Relaxed surfaces of Sc3Zn2Al (Cmmm)

Miller indices refer to the conventional cell with roughly a = 4.6 Å, b = 13.9 Å, c = 3.3 Å. A slab's termination, or an adsorbate's site, needn't be the most stable one. Unless it was free, the lattice is the bulk crystal's, which may come from another functional.

A (010) slab (2 Al, 6 Sc and 4 Zn atoms), relaxed in PBEsol:
12
Lattice="3.3144 0 0 0 4.6934 0 0 0 26.759" pbc="T T F"
Sc 0 0 7.451
Zn 1.657 2.347 7.649
Al 1.657 0 9.813
Sc 0 2.347 9.909
Sc 0 0 12.228
Zn 1.657 2.347 12.202
Sc 0 2.347 14.531
Zn 1.657 0 14.557
Sc 0 0 16.85
Al 1.657 2.347 16.946
Zn 1.657 0 19.11
Sc 0 2.347 19.308

A (100) slab (5 Al, 15 Sc and 10 Zn atoms), relaxed in PBEsol:
30
Lattice="3.3144 0 0 0 14.0979 0 0 0 24.2867" pbc="T T F"
Sc 0 0 7.332
Al 1.657 7.049 7.326
Sc 0 4.67 7.478
Sc 0 9.428 7.478
Zn 1.657 2.282 7.594
Zn 1.657 11.816 7.594
Al 1.657 0 9.707
Sc 0 2.405 9.837
Zn 1.657 4.728 9.811
Sc 0 7.049 9.782
Zn 1.657 9.37 9.811
Sc 0 11.693 9.837
Sc 0 0 12.143
Zn 1.657 2.329 12.143
Sc 0 4.665 12.143
Al 1.657 7.049 12.143
Sc 0 9.433 12.143
Zn 1.657 11.769 12.143
Sc 0 2.405 14.45
Sc 0 11.693 14.45
Zn 1.657 4.728 14.476
Sc 0 7.049 14.505
Zn 1.657 9.37 14.476
Al 1.657 0 14.58
Zn 1.657 2.282 16.693
Zn 1.657 11.816 16.693
Sc 0 4.67 16.809
Sc 0 9.428 16.809
Sc 0 0 16.955
Al 1.657 7.049 16.961

A (131) slab (5 Al, 15 Sc and 10 Zn atoms), relaxed in PBEsol:
30
Lattice="5.7457 0 0 -0.005 8.1351 0 0 0 24.3388" pbc="T T F"
Sc 5.678 4.006 7.446
Al 0.841 6.766 7.417
Sc 3.736 6.768 7.392
Sc 1.916 1.342 7.531
Zn 4.844 1.211 7.607
Zn 2.763 4.126 7.613
Sc 3.801 2.669 9.775
Zn 0.93 2.752 9.812
Al 4.735 5.438 9.778
Zn 2.949 8.096 9.803
Sc 0.054 0.024 9.919
Sc 1.874 5.453 9.856
Sc 1.916 1.334 12.13
Zn 4.765 1.424 12.129
Sc 0.005 4.081 12.169
Al 2.878 4.081 12.169
Zn 0.991 6.737 12.21
Sc 3.84 6.827 12.209
Sc 5.706 0.002 14.42
Zn 2.807 0.065 14.535
Sc 3.881 2.709 14.483
Zn 4.826 5.409 14.527
Al 1.021 2.723 14.561
Sc 1.955 5.492 14.564
Zn 2.993 4.035 16.726
Zn 0.912 6.951 16.732
Sc 3.839 6.819 16.807
Sc 2.02 1.393 16.947
Al 4.915 1.395 16.921
Sc 0.078 4.155 16.893

A (110) slab (8 Al, 24 Sc and 16 Zn atoms), relaxed in PBEsol:
48
Lattice="3.3144 0 0 0 14.8586 0 0 0 32.7123" pbc="T T F"
Sc 0 14.753 7.558
Zn 1.657 5.407 8.333
Zn 1.657 12.714 8.374
Sc 0 3.057 8.919
Sc 0 10.426 8.925
Al 1.657 8.039 9.314
Al 1.657 0.789 9.675
Sc 0 5.93 10.431
Sc 0 13.372 10.54
Zn 1.657 3.655 11.142
Zn 1.657 11.136 11.197
Sc 0 8.881 11.72
Sc 0 1.494 11.95
Zn 1.657 6.765 12.706
Zn 1.657 14.178 12.694
Sc 0 4.507 13.358
Sc 0 11.925 13.369
Al 1.657 9.601 13.989
Al 1.657 2.255 14.195
Sc 0 7.387 14.905
Sc 0 14.82 14.917
Zn 1.657 5.159 15.576
Zn 1.657 12.568 15.627
Sc 0 10.347 16.272
Sc 0 3.013 16.44
Zn 1.657 0.791 17.085
Zn 1.657 8.2 17.136
Sc 0 5.972 17.807
Sc 0 13.398 17.795
Al 1.657 11.104 18.517
Al 1.657 3.759 18.724
Sc 0 1.435 19.343
Sc 0 8.852 19.354
Zn 1.657 6.594 20.006
Zn 1.657 14.04 20.018
Sc 0 11.865 20.762
Sc 0 4.478 20.992
Zn 1.657 2.223 21.515
Zn 1.657 9.705 21.571
Sc 0 14.845 22.172
Sc 0 7.43 22.281
Al 1.657 12.57 23.037
Al 1.657 5.32 23.398
Sc 0 2.933 23.787
Sc 0 10.302 23.793
Zn 1.657 0.645 24.338
Zn 1.657 7.952 24.38
Sc 0 13.465 25.154
